Relaxed structures from a DFT study of Mg on B's site at the coherent twin boundary on (111) in BN (F-43m)

They can include metastable forms and reference structures, such as a clean host or a free molecule. Learned potentials proposed many of the starting structures, and made any amorphous part.

A guest at one site (B191MgN192, charge -1), relaxed in r2SCAN:
384
Lattice="7.6573 -4.4209 0 0 8.8419 0 0 0 33.382" pbc="T T T"
N 6.381 -2.21 1.527
N 0.002 0.001 1.524
N 2.552 0 1.528
N 5.103 0.001 1.524
N 1.277 2.21 1.528
N 3.828 2.21 1.528
N 6.382 2.211 1.527
N -0.001 4.421 1.527
N 2.552 4.419 1.524
N 5.106 4.421 1.527
N 1.276 6.63 1.527
N 3.829 6.63 1.527
B 5.105 -2.948 2.055
B 1.277 -0.737 2.055
B 3.828 -0.737 2.055
B 6.377 -0.735 2.052
B 0.001 1.474 2.055
B 2.552 1.473 2.059
B 5.104 1.474 2.055
B 1.276 3.683 2.055
B 3.829 3.683 2.055
B 6.385 3.686 2.052
B 0 5.894 2.055
B 2.552 5.89 2.052
N 5.105 -2.948 3.607
N 1.278 -0.738 3.604
N 3.827 -0.738 3.604
N 6.373 -0.732 3.598
N 0 1.475 3.604
N 2.553 1.473 3.612
N 5.105 1.475 3.604
N 1.274 3.683 3.604
N 3.831 3.683 3.604
N 6.389 3.689 3.598
N 0 5.894 3.607
N 2.552 5.885 3.598
B 6.385 -3.681 4.134
B 5.1 -1.472 4.134
B 7.644 -1.466 4.124
B 1.277 0.737 4.143
B 3.828 0.737 4.143
B 6.377 0.74 4.134
B 2.552 2.946 4.143
B 5.118 2.954 4.124
B 1.275 5.152 4.134
B 3.83 5.152 4.134
B 0.005 7.37 4.134
B 2.552 7.353 4.124
N 6.386 -3.677 5.688
N 5.096 -1.473 5.688
N 7.629 -1.457 5.655
N 1.274 0.735 5.694
N 3.831 0.735 5.694
N 6.376 0.744 5.688
N 2.553 2.95 5.694
N 5.134 2.964 5.655
N 1.272 5.149 5.688
N 3.833 5.149 5.688
N 2.553 7.335 5.655
N 0.009 7.368 5.688
B 6.368 -2.201 6.213
B 0.008 0.004 6.221
B 2.553 -0.048 6.214
B 5.097 0.004 6.221
B 7.642 0.006 6.213
B 1.235 2.234 6.214
B 3.87 2.234 6.214
B 6.394 2.22 6.213
B 2.553 4.411 6.221
B 5.12 4.427 6.213
B 1.278 6.615 6.213
B 3.827 6.615 6.213
N 2.553 -0.233 7.698
N 1.074 2.327 7.698
N 4.031 2.327 7.698
N 6.337 -2.198 7.78
N 0.011 0.006 7.778
N 5.094 0.006 7.777
N 7.624 0.031 7.78
N 6.425 2.223 7.78
N 2.552 4.408 7.778
N 5.138 4.452 7.78
N 1.266 6.587 7.78
N 3.839 6.587 7.78
B 5.105 -2.948 8.302
B 7.626 -2.911 8.286
B 3.813 -0.783 8.286
B 6.362 -0.726 8.303
Mg 2.553 1.473 8.341
B 5.137 1.51 8.286
B 1.229 3.693 8.286
B 3.876 3.693 8.286
B 6.401 3.695 8.303
B 0 5.894 8.302
B 2.552 5.872 8.303
B 1.292 8.059 8.286
N 5.105 -2.948 9.897
N 1.281 -0.739 9.897
N 3.824 -0.739 9.897
N 6.377 -0.735 9.892
N 0.001 1.478 9.897
N 5.104 1.478 9.897
N 1.272 3.68 9.897
N 3.833 3.68 9.897
N 6.385 3.686 9.892
N 0 5.894 9.897
N 2.552 5.89 9.892
N 2.552 1.473 10.163
B 3.827 -2.21 10.413
B 6.383 -2.21 10.413
B 0.005 0.003 10.406
B 5.1 0.003 10.406
B 6.38 2.211 10.413
B 0 4.419 10.413
B 2.552 4.415 10.406
B 5.105 4.419 10.413
B 1.278 6.632 10.413
B 2.552 0.006 10.472
B 1.281 2.207 10.472
B 3.824 2.207 10.472
N 6.378 -2.208 11.993
N 0.002 0.001 11.99
N 2.552 -0.027 12.04
N 5.103 0.001 11.99
N 7.654 0.001 11.993
N 1.253 2.223 12.04
N 3.851 2.223 12.04
N 6.384 2.213 11.993
N 2.552 4.418 11.99
N 5.109 4.422 11.993
N 1.277 6.627 11.993
N 3.828 6.627 11.993
B 6.382 -3.683 12.503
B 5.103 -1.474 12.503
B 7.649 -1.469 12.524
B 1.274 0.735 12.524
B 3.831 0.735 12.524
B 6.38 0.738 12.503
B 2.552 2.95 12.524
B 5.113 2.952 12.524
B 1.275 5.155 12.503
B 3.83 5.155 12.503
B 0.002 7.368 12.503
B 2.552 7.359 12.524
N 6.382 -3.683 14.082
N 5.103 -1.474 14.082
N 7.649 -1.469 14.094
N 1.274 0.735 14.094
N 3.831 0.735 14.094
N 6.38 0.738 14.082
N 2.552 2.95 14.094
N 5.113 2.952 14.094
N 1.276 5.156 14.082
N 3.829 5.156 14.082
N 0.002 7.368 14.082
N 2.552 7.359 14.094
B 5.105 -2.948 14.593
B 7.655 -2.946 14.6
B 3.829 -0.74 14.6
B 6.378 -0.735 14.599
B 2.552 1.473 14.602
B 5.107 1.475 14.6
B 1.274 3.685 14.6
B 3.831 3.685 14.6
B 6.385 3.686 14.599
B 0 5.894 14.593
B 2.552 5.89 14.599
B 1.276 8.102 14.6
N 5.105 -2.948 16.168
N 7.656 -2.947 16.171
N 3.829 -0.738 16.171
N 6.378 -0.736 16.171
N 2.552 1.473 16.172
N 5.106 1.474 16.171
N 1.275 3.685 16.171
N 3.83 3.685 16.171
N 6.384 3.685 16.171
N 0 5.894 16.168
N 2.552 5.891 16.171
N 1.276 8.103 16.171
B 6.38 -2.21 16.683
B 0 0 16.684
B 2.552 -0.001 16.684
B 5.104 0 16.684
B 7.656 0 16.683
B 1.276 2.211 16.684
B 3.829 2.211 16.684
B 6.382 2.211 16.683
B 2.552 4.42 16.684
B 5.106 4.421 16.683
B 1.276 6.63 16.683
B 3.829 6.63 16.683
N 6.381 -2.211 18.252
N 0 0 18.253
N 2.552 -0.001 18.253
N 5.104 0 18.253
N 1.276 2.21 18.253
N 3.829 2.21 18.253
N 6.382 2.21 18.252
N 0 4.421 18.252
N 2.552 4.42 18.253
N 5.105 4.421 18.253
N 1.276 6.63 18.253
N 3.829 6.63 18.253
B 6.381 -3.684 18.767
B 2.552 -1.474 18.767
B 5.105 -1.474 18.767
B 1.276 0.737 18.768
B 3.829 0.737 18.768
B 6.381 0.737 18.767
B 0 2.947 18.767
B 2.552 2.947 18.768
B 5.105 2.947 18.767
B 1.276 5.157 18.767
B 3.829 5.157 18.767
B 0 7.368 18.767
N 6.381 -3.684 20.334
N 2.552 -1.474 20.334
N 5.105 -1.474 20.334
N 1.276 0.737 20.335
N 3.829 0.737 20.335
N 6.381 0.737 20.334
N 0 2.947 20.334
N 2.552 2.947 20.335
N 5.105 2.947 20.334
N 1.276 5.157 20.334
N 3.829 5.157 20.334
N 0 7.368 20.334
B 5.105 -2.948 20.851
B 1.276 -0.737 20.851
B 3.829 -0.737 20.851
B 6.381 -0.737 20.851
B 0 1.473 20.851
B 2.552 1.473 20.851
B 5.105 1.473 20.851
B 1.276 3.684 20.851
B 3.829 3.684 20.851
B 6.381 3.684 20.851
B 0 5.894 20.851
B 2.552 5.894 20.851
N 5.105 -2.948 22.415
N 1.276 -0.737 22.415
N 3.829 -0.737 22.415
N 6.381 -0.737 22.415
N 0 1.473 22.415
N 2.552 1.473 22.416
N 5.105 1.473 22.415
N 1.276 3.684 22.415
N 3.829 3.684 22.415
N 6.381 3.684 22.415
N 0 5.894 22.415
N 2.552 5.894 22.415
B 3.829 -2.211 22.933
B 6.381 -2.211 22.933
B 0 0 22.933
B 2.552 0 22.933
B 5.105 0 22.933
B 1.276 2.21 22.933
B 3.829 2.21 22.933
B 6.381 2.21 22.933
B 0 4.421 22.933
B 2.552 4.421 22.933
B 5.105 4.421 22.933
B 1.276 6.631 22.933
N 3.829 -2.211 24.495
N 6.381 -2.211 24.495
N 0 0 24.495
N 2.552 0 24.495
N 5.105 0 24.495
N 1.276 2.21 24.495
N 3.829 2.21 24.495
N 6.381 2.21 24.495
N 0 4.421 24.495
N 2.552 4.421 24.495
N 5.105 4.421 24.495
N 1.276 6.631 24.495
B 6.381 -3.684 25.019
B 2.552 -1.474 25.019
B 5.105 -1.474 25.019
B 1.276 0.737 25.019
B 3.829 0.737 25.019
B 6.381 0.737 25.019
B 0 2.947 25.019
B 2.552 2.947 25.019
B 5.105 2.947 25.019
B 1.276 5.157 25.019
B 3.829 5.157 25.019
B 0 7.368 25.019
N 6.381 -3.684 26.592
N 2.552 -1.474 26.592
N 5.105 -1.474 26.592
N 1.276 0.737 26.592
N 3.829 0.737 26.592
N 6.381 0.737 26.592
N 0 2.947 26.592
N 2.552 2.947 26.592
N 5.105 2.947 26.592
N 1.276 5.157 26.592
N 3.829 5.157 26.592
N 0 7.368 26.592
B 3.829 -2.211 27.116
B 6.381 -2.211 27.116
B 0 0 27.116
B 2.552 0 27.116
B 5.105 0 27.116
B 1.276 2.21 27.116
B 3.829 2.21 27.116
B 6.381 2.21 27.116
B 0 4.421 27.116
B 2.552 4.421 27.116
B 5.105 4.421 27.116
B 1.276 6.631 27.116
N 3.829 -2.211 28.673
N 6.381 -2.211 28.673
N 0 0 28.673
N 2.552 0 28.673
N 5.105 0 28.673
N 1.276 2.21 28.673
N 3.829 2.21 28.673
N 6.381 2.21 28.673
N 0 4.421 28.673
N 2.552 4.421 28.673
N 5.105 4.421 28.673
N 1.276 6.631 28.673
B 5.105 -2.948 29.196
B 1.276 -0.737 29.197
B 3.829 -0.737 29.197
B 6.381 -0.737 29.197
B 0 1.473 29.197
B 2.552 1.473 29.196
B 5.105 1.473 29.197
B 1.276 3.684 29.197
B 3.829 3.684 29.197
B 6.381 3.684 29.197
B 0 5.894 29.196
B 2.552 5.894 29.197
N 5.105 -2.948 30.752
N 1.276 -0.737 30.752
N 3.829 -0.737 30.752
N 6.381 -0.737 30.752
N 0 1.473 30.752
N 2.552 1.473 30.752
N 5.105 1.473 30.752
N 1.276 3.684 30.752
N 3.829 3.684 30.752
N 6.381 3.684 30.752
N 0 5.894 30.752
N 2.552 5.894 30.752
B 6.381 -3.684 31.277
B 2.552 -1.474 31.277
B 5.105 -1.474 31.277
B 1.276 0.737 31.277
B 3.828 0.737 31.277
B 6.381 0.737 31.277
B 0 2.947 31.277
B 2.552 2.947 31.277
B 5.105 2.947 31.277
B 1.276 5.157 31.277
B 3.829 5.157 31.277
B 0 7.368 31.277
N 6.381 -3.684 32.83
N 2.552 -1.474 32.831
N 5.105 -1.474 32.83
N 1.277 0.737 32.83
N 3.828 0.737 32.83
N 6.381 0.737 32.83
N 0 2.947 32.831
N 2.552 2.946 32.83
N 5.105 2.947 32.831
N 1.276 5.157 32.83
N 3.829 5.157 32.83
N 0 7.368 32.83
B 3.829 -2.211 33.357
B 6.381 -2.211 33.357
B 0.001 0 33.356
B 2.552 0 33.358
B 5.104 0 33.356
B 1.277 2.21 33.358
B 3.828 2.21 33.358
B 6.381 2.21 33.357
B 0 4.421 33.357
B 2.552 4.42 33.356
B 5.105 4.421 33.357
B 1.276 6.631 33.357

A guest at one site (B191MgN192, charge -1), relaxed in r2SCAN:
384
Lattice="7.6573 -4.4209 0 0 8.8419 0 0 0 33.382" pbc="T T T"
N 3.829 -2.211 1.535
N 6.381 -2.211 1.536
N 0 0 1.536
N 2.552 0 1.536
N 5.105 0 1.535
N 1.276 2.21 1.536
N 3.828 2.21 1.535
N 6.381 2.211 1.536
N 0 4.421 1.535
N 2.552 4.421 1.535
N 5.105 4.421 1.536
N 1.276 6.632 1.536
B 5.105 -2.948 2.063
B 1.276 -0.737 2.064
B 3.828 -0.737 2.061
B 6.381 -0.737 2.061
B 0 1.473 2.064
B 2.552 1.473 2.063
B 5.105 1.474 2.061
B 1.276 3.684 2.061
B 3.829 3.684 2.061
B 6.381 3.684 2.064
B 0 5.895 2.063
B 2.552 5.895 2.061
N 5.105 -2.948 3.615
N 1.276 -0.737 3.616
N 3.828 -0.736 3.612
N 6.381 -0.737 3.612
N 0 1.473 3.616
N 2.552 1.473 3.615
N 5.105 1.474 3.612
N 1.276 3.683 3.612
N 3.829 3.684 3.612
N 6.381 3.684 3.616
N 0 5.895 3.615
N 2.552 5.895 3.612
B 6.382 -3.685 4.148
B 2.552 -1.474 4.142
B 5.103 -1.473 4.14
B 1.275 0.736 4.148
B 3.829 0.738 4.14
B 6.381 0.735 4.14
B 0 2.947 4.142
B 2.554 2.948 4.14
B 5.105 2.947 4.142
B 1.276 5.156 4.14
B 3.827 5.159 4.14
B 0 7.37 4.148
N 6.381 -3.684 5.7
N 2.553 -1.474 5.691
N 5.101 -1.472 5.688
N 1.276 0.737 5.7
N 3.831 0.739 5.688
N 6.381 0.733 5.688
N 0 2.948 5.691
N 2.555 2.949 5.688
N 5.104 2.947 5.691
N 1.276 5.154 5.688
N 3.825 5.16 5.688
N 0 7.368 5.7
B 3.827 -2.21 6.221
B 6.376 -2.207 6.219
B 2.558 0.003 6.22
B 5.105 0 6.218
B 1.281 2.214 6.219
B 3.83 2.211 6.221
B 6.38 2.204 6.219
B 0 4.419 6.221
B 2.552 4.421 6.218
B 5.099 4.423 6.219
B 1.277 6.625 6.219
B 0 0 6.25
N 3.829 -2.211 7.776
N 6.369 -2.196 7.759
N 0 0 7.812
N 2.571 0.003 7.759
N 5.105 0 7.769
N 1.288 2.225 7.759
N 3.828 2.21 7.776
N 6.374 2.193 7.759
N 0 4.422 7.776
N 2.552 4.421 7.769
N 5.086 4.424 7.759
N 1.283 6.614 7.759
B 5.107 -2.949 8.303
B 1.329 -0.768 8.308
B 3.841 -0.738 8.308
B 6.376 -0.725 8.308
B 0 1.536 8.308
B 2.55 1.472 8.303
B 5.097 1.463 8.308
B 1.281 3.696 8.308
B 3.816 3.683 8.308
B 6.327 3.653 8.308
B 0 5.897 8.303
B 2.56 5.884 8.308
N 1.503 -0.868 9.792
N 0 1.736 9.792
N 6.154 3.553 9.792
N 5.117 -2.954 9.874
N 3.878 -0.747 9.885
N 6.365 -0.689 9.885
N 5.071 1.436 9.885
N 2.54 1.467 9.874
N 1.292 3.732 9.885
N 3.779 3.674 9.885
N 0 5.908 9.874
N 2.586 5.857 9.885
B 3.848 -2.222 10.403
B 6.392 -2.162 10.388
Mg 0 0 10.366
B 2.589 -0.034 10.388
B 5.105 0 10.409
B 3.809 2.199 10.403
B 6.333 2.196 10.388
B 1.265 2.259 10.388
B 0 4.444 10.403
B 2.552 4.421 10.409
B 5.068 4.387 10.388
B 1.324 6.617 10.388
N 3.836 -2.215 11.978
N 6.386 -2.206 11.981
N 2.553 -0.007 11.981
N 5.105 0 11.986
N 1.271 2.214 11.981
N 3.821 2.206 11.978
N 6.375 2.213 11.981
N 0 4.43 11.978
N 2.552 4.421 11.986
N 5.104 4.414 11.981
N 1.282 6.634 11.981
N 0 0 12.211
B 6.39 -3.69 12.54
B 2.554 -1.474 12.494
B 5.11 -1.476 12.497
B 1.267 0.731 12.54
B 3.824 0.733 12.497
B 6.38 0.742 12.497
B 0 2.949 12.494
B 2.547 2.945 12.497
B 5.103 2.946 12.494
B 1.277 5.163 12.497
B 3.833 5.154 12.497
B 0 7.379 12.54
N 6.361 -3.673 14.114
N 2.553 -1.474 14.076
N 5.103 -1.473 14.077
N 1.296 0.748 14.114
N 3.83 0.738 14.077
N 6.381 0.735 14.077
N 0 2.949 14.076
N 2.554 2.948 14.077
N 5.104 2.947 14.076
N 1.276 5.156 14.077
N 3.827 5.159 14.077
N 0 7.345 14.114
B 5.099 -2.944 14.604
B 1.278 -0.738 14.602
B 3.828 -0.736 14.587
B 6.38 -0.737 14.587
B 0 1.476 14.602
B 2.558 1.477 14.604
B 5.105 1.473 14.587
B 1.277 3.684 14.587
B 3.829 3.685 14.587
B 6.379 3.683 14.602
B 0 5.888 14.604
B 2.552 5.894 14.587
N 5.098 -2.944 16.175
N 1.278 -0.738 16.174
N 3.828 -0.736 16.165
N 6.38 -0.738 16.165
N 0 1.476 16.174
N 2.559 1.477 16.175
N 5.106 1.474 16.165
N 1.277 3.683 16.165
N 3.829 3.685 16.165
N 6.379 3.683 16.174
N 0 5.887 16.175
N 2.551 5.895 16.165
B 3.826 -2.209 16.681
B 6.379 -2.209 16.682
B 0 0 16.682
B 2.554 0.001 16.682
B 5.105 0 16.677
B 1.278 2.212 16.682
B 3.831 2.212 16.681
B 6.381 2.208 16.682
B 0 4.418 16.681
B 2.552 4.421 16.677
B 5.103 4.422 16.682
B 1.276 6.629 16.682
N 3.827 -2.209 18.253
N 6.38 -2.21 18.253
N 0 0 18.253
N 2.553 0 18.253
N 5.105 0 18.251
N 1.277 2.211 18.253
N 3.831 2.212 18.253
N 6.381 2.209 18.253
N 0 4.419 18.253
N 2.552 4.421 18.251
N 5.104 4.421 18.253
N 1.276 6.63 18.253
B 6.381 -3.684 18.766
B 2.552 -1.474 18.767
B 5.104 -1.473 18.765
B 1.277 0.737 18.766
B 3.829 0.737 18.765
B 6.381 0.736 18.765
B 0 2.947 18.767
B 2.553 2.948 18.765
B 5.105 2.947 18.767
B 1.276 5.157 18.765
B 3.828 5.158 18.765
B 0 7.368 18.766
N 6.381 -3.684 20.336
N 2.552 -1.474 20.336
N 5.105 -1.474 20.335
N 1.276 0.737 20.336
N 3.829 0.737 20.335
N 6.381 0.736 20.335
N 0 2.947 20.336
N 2.553 2.947 20.335
N 5.105 2.947 20.336
N 1.276 5.157 20.335
N 3.828 5.158 20.335
N 0 7.368 20.336
B 5.105 -2.947 20.85
B 1.276 -0.737 20.85
B 3.829 -0.737 20.85
B 6.381 -0.737 20.85
B 0 1.473 20.85
B 2.553 1.474 20.85
B 5.105 1.473 20.85
B 1.276 3.684 20.85
B 3.829 3.684 20.85
B 6.381 3.684 20.85
B 0 5.894 20.85
B 2.552 5.894 20.85
N 5.105 -2.947 22.418
N 1.276 -0.737 22.418
N 3.829 -0.737 22.418
N 6.381 -0.737 22.418
N 0 1.473 22.418
N 2.553 1.474 22.418
N 5.105 1.473 22.418
N 1.276 3.684 22.418
N 3.829 3.684 22.418
N 6.381 3.684 22.418
N 0 5.894 22.418
N 2.552 5.894 22.418
B 3.829 -2.211 22.934
B 6.381 -2.211 22.934
B 0 0 22.934
B 2.553 0 22.934
B 5.105 0 22.934
B 1.276 2.21 22.934
B 3.829 2.21 22.934
B 6.381 2.21 22.934
B 0 4.421 22.934
B 2.553 4.421 22.934
B 5.105 4.421 22.934
B 1.276 6.631 22.934
N 3.829 -2.211 24.499
N 6.381 -2.211 24.499
N 0 0 24.499
N 2.553 0 24.499
N 5.105 0 24.499
N 1.276 2.21 24.499
N 3.829 2.21 24.499
N 6.381 2.21 24.499
N 0 4.421 24.499
N 2.553 4.421 24.499
N 5.105 4.421 24.499
N 1.276 6.631 24.499
B 6.381 -3.684 25.021
B 2.553 -1.474 25.021
B 5.105 -1.474 25.021
B 1.276 0.737 25.021
B 3.829 0.737 25.021
B 6.381 0.737 25.021
B 0 2.947 25.021
B 2.553 2.947 25.021
B 5.105 2.947 25.021
B 1.276 5.158 25.021
B 3.829 5.158 25.021
B 0 7.368 25.021
N 6.381 -3.684 26.597
N 2.553 -1.474 26.597
N 5.105 -1.474 26.597
N 1.276 0.737 26.597
N 3.829 0.737 26.597
N 6.381 0.737 26.597
N 0 2.947 26.597
N 2.553 2.947 26.597
N 5.105 2.947 26.597
N 1.276 5.158 26.597
N 3.829 5.158 26.597
N 0 7.368 26.597
B 3.829 -2.211 27.119
B 6.381 -2.211 27.119
B 0 0 27.119
B 2.553 0 27.119
B 5.105 0 27.119
B 1.276 2.21 27.119
B 3.829 2.21 27.119
B 6.381 2.21 27.119
B 0 4.421 27.119
B 2.553 4.421 27.119
B 5.105 4.421 27.119
B 1.276 6.631 27.119
N 3.829 -2.211 28.679
N 6.381 -2.211 28.679
N 0 0 28.679
N 2.553 0 28.679
N 5.105 0 28.679
N 1.276 2.21 28.679
N 3.829 2.21 28.679
N 6.381 2.21 28.679
N 0 4.421 28.679
N 2.553 4.421 28.679
N 5.105 4.421 28.679
N 1.276 6.631 28.679
B 5.105 -2.947 29.201
B 1.276 -0.737 29.201
B 3.829 -0.737 29.201
B 6.381 -0.737 29.201
B 0 1.473 29.201
B 2.553 1.473 29.201
B 5.105 1.473 29.201
B 1.276 3.684 29.201
B 3.829 3.684 29.201
B 6.381 3.684 29.201
B 0 5.894 29.201
B 2.553 5.894 29.201
N 5.105 -2.947 30.759
N 1.276 -0.737 30.759
N 3.829 -0.737 30.759
N 6.381 -0.737 30.759
N 0 1.473 30.759
N 2.552 1.473 30.759
N 5.105 1.473 30.759
N 1.276 3.684 30.759
N 3.829 3.684 30.759
N 6.381 3.684 30.759
N 0 5.894 30.759
N 2.553 5.894 30.759
B 6.381 -3.684 31.282
B 2.553 -1.474 31.282
B 5.105 -1.474 31.282
B 1.276 0.737 31.282
B 3.829 0.737 31.282
B 6.381 0.737 31.282
B 0 2.947 31.282
B 2.552 2.947 31.282
B 5.105 2.947 31.282
B 1.276 5.158 31.282
B 3.829 5.158 31.282
B 0 7.368 31.282
N 6.381 -3.684 32.838
N 2.552 -1.474 32.838
N 5.105 -1.474 32.838
N 1.276 0.737 32.838
N 3.829 0.737 32.838
N 6.381 0.737 32.838
N 0 2.947 32.838
N 2.552 2.947 32.838
N 5.105 2.947 32.838
N 1.276 5.158 32.838
N 3.829 5.158 32.838
N 0 7.368 32.838
B 3.829 -2.211 33.364
B 6.381 -2.211 33.364
B 0 0 33.364
B 2.552 0 33.364
B 5.105 0 33.363
B 1.276 2.21 33.364
B 3.828 2.21 33.364
B 6.381 2.211 33.364
B 0 4.421 33.363
B 2.552 4.421 33.363
B 5.105 4.421 33.364
B 1.276 6.632 33.364
